Relaxed structures from a DFT study of the reaction Si-H* + MoO2Cl2 → Si-MoO2Cl* + HCl (ligand exchange on a hydrogen-ended surface) on Si(111), with one H on each top Si atom

They can include metastable forms and reference structures, such as a clean host or a free molecule. Learned potentials proposed many of the starting structures, and made any amorphous part.

A slab (Cl2H18MoO2Si54), relaxed in r2SCAN+rVV10 with the first 27 atoms held:
77
Lattice="11.531 0 0 -5.7655 9.9861 0 0 0 27.5" pbc="T T F"
H 1.922 1.11 6
H 5.765 1.11 6
H 9.609 1.11 6
H 0 4.438 6
H 3.844 4.438 6
H 7.687 4.438 6
H -1.922 7.767 6
H 1.922 7.767 6
H 5.766 7.767 6
Si 1.922 1.11 7.496
Si 5.765 1.11 7.496
Si 9.609 1.11 7.496
Si 0 4.438 7.496
Si 3.844 4.438 7.496
Si 7.687 4.438 7.496
Si -1.922 7.767 7.496
Si 1.922 7.767 7.496
Si 5.766 7.767 7.496
Si 0 0 8.28
Si 3.844 0 8.28
Si 7.687 0 8.28
Si -1.922 3.329 8.28
Si 1.922 3.329 8.28
Si 5.766 3.329 8.28
Si -3.844 6.657 8.28
Si 0 6.657 8.28
Si 3.844 6.657 8.28
Si 0 0 10.63
Si 3.845 0 10.629
Si -1.922 3.327 10.629
Si 1.923 3.328 10.63
Si 5.765 3.33 10.631
Si 0.004 6.657 10.627
Si 3.844 6.658 10.63
Si 7.686 6.657 10.63
Si 1.922 9.985 10.628
Si 0.001 2.219 11.417
Si 3.845 2.218 11.417
Si 7.687 2.217 11.415
Si -1.919 5.548 11.408
Si 1.924 5.546 11.419
Si 5.765 5.549 11.422
Si -3.842 8.877 11.415
Si 0.001 8.874 11.414
Si 3.844 8.877 11.417
Si 0.001 2.218 13.769
Si 3.846 2.218 13.769
Si 7.685 2.211 13.767
Si 1.926 5.546 13.772
Si -1.914 5.55 13.757
Si 5.761 5.554 13.777
Si -3.843 8.877 13.765
Si 0.002 8.873 13.765
Si 3.844 8.877 13.768
Si 1.924 1.109 14.53
Si 5.764 1.102 14.534
Si 9.61 1.11 14.532
Si 0.002 4.437 14.529
Si 3.846 4.433 14.54
Si 7.693 4.438 14.496
Si -1.921 7.766 14.527
Si 1.924 7.766 14.531
Si 5.768 7.775 14.535
H 1.923 1.107 16.026
H 5.763 1.088 16.026
H 9.608 1.113 16.028
H -0.007 4.439 16.026
H 3.841 4.426 16.035
H 7.726 4.442 15.99
H -1.922 7.758 16.024
H 1.922 7.768 16.027
H 5.771 7.794 16.028
O 5.852 5.672 17.774
O 6.377 3.028 17.927
Mo 6.695 4.511 18.643
Cl -2.628 4.958 18.666
Cl 5.915 4.476 20.751

A slab (Cl2H18MoO2Si54), relaxed in r2SCAN+rVV10 with the first 27 atoms held:
77
Lattice="11.531 0 0 -5.7655 9.9861 0 0 0 27.5" pbc="T T F"
H 1.922 1.11 6
H 5.765 1.11 6
H 9.609 1.11 6
H 0 4.438 6
H 3.844 4.438 6
H 7.687 4.438 6
H -1.922 7.767 6
H 1.922 7.767 6
H 5.766 7.767 6
Si 1.922 1.11 7.496
Si 5.765 1.11 7.496
Si 9.609 1.11 7.496
Si 0 4.438 7.496
Si 3.844 4.438 7.496
Si 7.687 4.438 7.496
Si -1.922 7.767 7.496
Si 1.922 7.767 7.496
Si 5.766 7.767 7.496
Si 0 0 8.28
Si 3.844 0 8.28
Si 7.687 0 8.28
Si -1.922 3.329 8.28
Si 1.922 3.329 8.28
Si 5.766 3.329 8.28
Si -3.844 6.657 8.28
Si 0 6.657 8.28
Si 3.844 6.657 8.28
Si 0.001 0 10.63
Si 3.844 0 10.63
Si -1.921 3.328 10.629
Si 1.922 3.328 10.63
Si 5.765 3.329 10.629
Si -3.843 6.658 10.63
Si 0.001 6.658 10.629
Si 3.843 6.658 10.628
Si 1.922 9.984 10.629
Si 0.001 2.219 11.417
Si 3.845 2.219 11.417
Si 7.688 2.217 11.412
Si -1.919 5.548 11.414
Si 1.923 5.548 11.416
Si 5.765 5.549 11.414
Si -3.843 8.876 11.417
Si 0 8.876 11.419
Si 3.845 8.877 11.416
Si 0.002 2.218 13.769
Si 3.845 2.219 13.77
Si 7.689 2.215 13.76
Si -1.918 5.548 13.764
Si 1.924 5.548 13.768
Si 5.764 5.549 13.765
Si -3.842 8.876 13.769
Si 0.001 8.876 13.772
Si 3.844 8.877 13.768
Si 1.924 1.109 14.533
Si 5.768 1.11 14.531
Si 9.61 1.11 14.531
Si 0.003 4.437 14.53
Si 3.846 4.438 14.531
Si 7.688 4.436 14.509
Si -1.921 7.764 14.533
Si 1.924 7.766 14.532
Si 5.767 7.767 14.53
H 1.923 1.109 16.029
H 5.775 1.116 16.027
H 9.607 1.11 16.026
H 0.006 4.441 16.026
H 3.846 4.438 16.027
H 7.686 4.43 16
H -1.923 7.759 16.029
H 1.926 7.764 16.028
H 5.766 7.77 16.026
Cl 9.384 3.655 18.335
Cl 6.15 5.503 18.326
Mo 7.736 4.532 19.594
O 7.045 3.327 20.531
O -3.152 5.661 20.651

A slab (Cl2H18MoO2Si54), relaxed in r2SCAN+rVV10 with the first 27 atoms held:
77
Lattice="11.531 0 0 -5.7655 9.9861 0 0 0 27.5" pbc="T T F"
H 1.922 1.11 6
H 5.766 1.11 6
H 9.609 1.11 6
H 0 4.438 6
H 3.844 4.438 6
H 7.687 4.438 6
H -1.922 7.767 6
H 1.922 7.767 6
H 5.766 7.767 6
Si 1.922 1.11 7.496
Si 5.766 1.11 7.496
Si 9.609 1.11 7.496
Si 0 4.438 7.496
Si 3.844 4.438 7.496
Si 7.687 4.438 7.496
Si -1.922 7.767 7.496
Si 1.922 7.767 7.496
Si 5.766 7.767 7.496
Si 0 0 8.28
Si 3.844 0 8.28
Si 7.687 0 8.28
Si -1.922 3.329 8.28
Si 1.922 3.329 8.28
Si 5.766 3.329 8.28
Si -3.844 6.658 8.28
Si 0 6.658 8.28
Si 3.844 6.658 8.28
Si 0.003 -0.001 10.63
Si -1.92 3.33 10.63
Si 1.922 3.328 10.628
Si 5.765 3.33 10.63
Si -3.843 6.658 10.633
Si -0.002 6.658 10.628
Si 3.846 6.658 10.628
Si -1.924 9.985 10.63
Si 1.923 9.984 10.624
Si 0.002 2.218 11.416
Si 3.844 2.218 11.416
Si 7.688 2.216 11.406
Si -1.921 5.548 11.423
Si 1.922 5.549 11.407
Si 5.766 5.548 11.422
Si -3.843 8.875 11.427
Si 0.001 8.878 11.411
Si 3.845 8.877 11.412
Si 0.003 2.218 13.768
Si 3.843 2.217 13.768
Si 7.689 2.209 13.753
Si -1.914 5.551 13.78
Si 1.922 5.552 13.754
Si 5.759 5.551 13.778
Si -3.842 8.872 13.783
Si 0.002 8.877 13.76
Si 3.845 8.877 13.761
Si 1.924 1.108 14.536
Si 5.767 1.109 14.527
Si 9.611 1.109 14.527
Si 0.011 4.437 14.527
Si 3.835 4.437 14.526
Si 7.688 4.428 14.501
Si -1.912 7.772 14.54
Si 1.924 7.768 14.523
Si 5.76 7.77 14.541
H 1.924 1.118 16.031
H 5.776 1.11 16.023
H 9.603 1.11 16.023
H 0.037 4.442 16.021
H 3.808 4.441 16.02
H 7.686 4.368 15.997
H -1.875 7.787 16.032
H 1.923 7.763 16.019
H 5.727 7.783 16.033
O -3.816 6.659 17.518
Cl -1.964 4.106 18.32
Cl 5.785 4.168 18.323
Mo 7.696 5.339 18.557
O 7.709 5.97 20.107

A slab (ClH17MoO2Si54), relaxed in r2SCAN+rVV10 with the first 27 atoms held:
75
Lattice="11.531 0 0 -5.7655 9.9861 0 0 0 27.5" pbc="T T F"
H 1.922 1.11 6
H 5.765 1.11 6
H 9.609 1.11 6
H 0 4.438 6
H 3.844 4.438 6
H 7.687 4.438 6
H -1.922 7.767 6
H 1.922 7.767 6
H 5.766 7.767 6
Si 1.922 1.11 7.496
Si 5.765 1.11 7.496
Si 9.609 1.11 7.496
Si 0 4.438 7.496
Si 3.844 4.438 7.496
Si 7.687 4.438 7.496
Si -1.922 7.767 7.496
Si 1.922 7.767 7.496
Si 5.766 7.767 7.496
Si 0 0 8.28
Si 3.844 0 8.28
Si 7.687 0 8.28
Si -1.922 3.329 8.28
Si 1.922 3.329 8.28
Si 5.766 3.329 8.28
Si -3.844 6.657 8.28
Si 0 6.657 8.28
Si 3.844 6.657 8.28
Si 0.002 0.002 10.63
Si 3.843 0.002 10.63
Si -1.92 3.327 10.632
Si 1.922 3.326 10.631
Si 5.764 3.328 10.632
Si -3.844 6.659 10.632
Si 0.002 6.657 10.627
Si 3.842 6.657 10.627
Si 1.922 9.984 10.624
Si 0.001 2.219 11.424
Si 3.844 2.219 11.425
Si 7.688 2.216 11.414
Si -1.92 5.548 11.417
Si 1.922 5.546 11.413
Si 5.765 5.548 11.416
Si -3.843 8.877 11.421
Si 0.001 8.876 11.406
Si 3.844 8.876 11.406
Si 0.001 2.217 13.778
Si 3.845 2.218 13.779
Si 7.689 2.199 13.769
Si 1.923 5.548 13.761
Si -1.901 5.556 13.773
Si 5.748 5.555 13.773
Si -3.843 8.877 13.774
Si 0.007 8.879 13.751
Si 3.839 8.879 13.751
Si 1.924 1.108 14.541
Si 5.764 1.102 14.541
Si 9.615 1.101 14.541
Si 0.012 4.435 14.543
Si 3.835 4.436 14.544
Si 7.69 4.44 14.493
Si -1.911 7.778 14.528
Si 1.923 7.767 14.522
Si 5.758 7.777 14.528
H 1.923 1.105 16.036
H 5.769 1.067 16.032
H 9.612 1.067 16.032
H 0.022 4.45 16.036
H 3.822 4.452 16.036
H -1.882 7.79 16.021
H 1.923 7.772 16.017
H 5.73 7.789 16.021
Mo 7.676 4.337 17.04
O 6.284 3.439 17.356
O 9.041 3.406 17.379
Cl 7.695 6.393 17.972

A slab (ClH17MoO2Si54), relaxed in r2SCAN+rVV10 with the first 27 atoms held:
75
Lattice="11.531 0 0 -5.7655 9.9861 0 0 0 27.5" pbc="T T F"
H 1.922 1.11 6
H 5.766 1.11 6
H 9.609 1.11 6
H 0 4.438 6
H 3.844 4.438 6
H 7.687 4.438 6
H -1.922 7.767 6
H 1.922 7.767 6
H 5.766 7.767 6
Si 1.922 1.11 7.496
Si 5.766 1.11 7.496
Si 9.609 1.11 7.496
Si 0 4.438 7.496
Si 3.844 4.438 7.496
Si 7.687 4.438 7.496
Si -1.922 7.767 7.496
Si 1.922 7.767 7.496
Si 5.766 7.767 7.496
Si 0 0 8.28
Si 3.844 0 8.28
Si 7.687 0 8.28
Si -1.922 3.329 8.28
Si 1.922 3.329 8.28
Si 5.766 3.329 8.28
Si -3.844 6.658 8.28
Si 0 6.658 8.28
Si 3.844 6.658 8.28
Si 0.003 0 10.629
Si 3.842 0.001 10.63
Si -1.92 3.328 10.632
Si 1.923 3.327 10.629
Si 5.764 3.328 10.632
Si -3.843 6.659 10.632
Si 0.001 6.66 10.627
Si 3.843 6.659 10.624
Si 1.921 9.985 10.627
Si 0.002 2.218 11.421
Si 3.844 2.218 11.424
Si 7.688 2.218 11.416
Si -1.92 5.548 11.416
Si 1.923 5.548 11.406
Si 5.764 5.549 11.413
Si -3.842 8.877 11.424
Si -0.001 8.877 11.414
Si 3.844 8.876 11.406
Si 0.002 2.218 13.774
Si 3.844 2.22 13.778
Si 7.686 2.198 13.773
Si -1.904 5.56 13.773
Si 1.928 5.552 13.75
Si 5.748 5.558 13.767
Si -3.844 8.876 13.778
Si 0.002 8.876 13.762
Si 3.844 8.87 13.751
Si 1.923 1.109 14.541
Si 5.76 1.102 14.543
Si 9.616 1.095 14.528
Si 0.016 4.44 14.528
Si 3.837 4.438 14.54
Si 7.69 4.437 14.488
Si -1.917 7.776 14.543
Si 1.924 7.766 14.522
Si 5.762 7.774 14.54
H 1.92 1.111 16.035
H 5.769 1.084 16.036
H 9.612 1.065 16.021
H 0.042 4.459 16.02
H 3.811 4.459 16.031
H -1.899 7.777 16.036
H 1.93 7.763 16.017
H 5.732 7.785 16.031
Mo 7.61 4.481 17.036
O 6.133 3.737 17.367
O 7.498 6.13 17.37
Cl 9.395 3.463 17.969

A slab (ClH17MoO2Si54), relaxed in r2SCAN+rVV10 with the first 27 atoms held:
75
Lattice="11.531 0 0 -5.7655 9.9861 0 0 0 27.5" pbc="T T F"
H 1.922 1.11 6
H 5.766 1.11 6
H 9.609 1.11 6
H 0 4.438 6
H 3.844 4.438 6
H 7.687 4.438 6
H -1.922 7.767 6
H 1.922 7.767 6
H 5.766 7.767 6
Si 1.922 1.11 7.496
Si 5.766 1.11 7.496
Si 9.609 1.11 7.496
Si 0 4.438 7.496
Si 3.844 4.438 7.496
Si 7.687 4.438 7.496
Si -1.922 7.767 7.496
Si 1.922 7.767 7.496
Si 5.766 7.767 7.496
Si 0 0 8.28
Si 3.844 0 8.28
Si 7.687 0 8.28
Si -1.922 3.329 8.28
Si 1.922 3.329 8.28
Si 5.766 3.329 8.28
Si -3.844 6.658 8.28
Si 0 6.658 8.28
Si 3.844 6.658 8.28
Si 0.003 0 10.629
Si 3.842 0.001 10.63
Si 7.687 0 10.627
Si -1.919 3.329 10.632
Si 1.923 3.327 10.629
Si 5.764 3.328 10.631
Si -3.843 6.659 10.631
Si 0.002 6.661 10.627
Si 3.843 6.658 10.624
Si 0.002 2.218 11.421
Si 3.843 2.218 11.422
Si 7.689 2.22 11.416
Si -1.919 5.55 11.415
Si 1.923 5.548 11.407
Si 5.764 5.549 11.413
Si -3.843 8.876 11.426
Si 0.001 8.879 11.412
Si 3.845 8.876 11.406
Si 0.002 2.219 13.775
Si 3.842 2.219 13.775
Si 7.686 2.197 13.774
Si -1.906 5.559 13.772
Si 1.927 5.551 13.752
Si 5.749 5.556 13.768
Si -3.843 8.875 13.781
Si 0.002 8.876 13.76
Si 3.845 8.869 13.752
Si 1.923 1.109 14.541
Si 5.758 1.102 14.541
Si 9.616 1.095 14.529
Si 0.013 4.44 14.529
Si 3.835 4.437 14.54
Si 7.689 4.435 14.491
Si -1.915 7.776 14.544
Si 1.925 7.767 14.522
Si 5.763 7.772 14.541
H 1.923 1.113 16.036
H 5.767 1.091 16.035
H 9.613 1.064 16.021
H 0.032 4.457 16.022
H 3.807 4.453 16.03
H -1.885 7.786 16.035
H 1.928 7.764 16.017
H 5.731 7.781 16.032
Mo 7.631 4.538 17.037
O 7.668 6.202 17.31
O 6.101 3.936 17.406
Cl 9.336 3.402 17.983
